Relaxed crystal structures

Ni20B8Cl (P-1), no spin, relaxed in r2SCAN:
{"group": "P-1", "cell": {"a": 12.557, "b": 4.439, "c": 5.085, "alpha": 89.78, "beta": 97.16, "gamma": 86.6}, "sites": [["Cl", "1a", 0, 0, 0], ["Ni", "2i", 0.7256, 0.7932, 0.2476], ["Ni", "2i", 0.2774, 0.3774, 0.2525], ["Ni", "2i", 0.807, 0.0902, 0.9182], ["Ni", "2i", 0.3577, 0.6656, 0.9246], ["Ni", "2i", 0.6418, 0.1135, 0.5705], ["Ni", "2i", 0.1869, 0.7072, 0.5675], ["Ni", "2i", 0.9252, 0.7096, 0.325], ["Ni", "2i", 0.4723, 0.3338, 0.3146], ["Ni", "2i", 0.5287, 0.8254, 0.1852], ["Ni", "2i", 0.0836, 0.419, 0.1915], ["B", "2i", 0.8229, 0.8765, 0.5722], ["B", "2i", 0.3781, 0.4736, 0.5812], ["B", "2i", 0.6237, 0.9314, 0.9175], ["B", "2i", 0.1807, 0.5085, 0.9164]]}
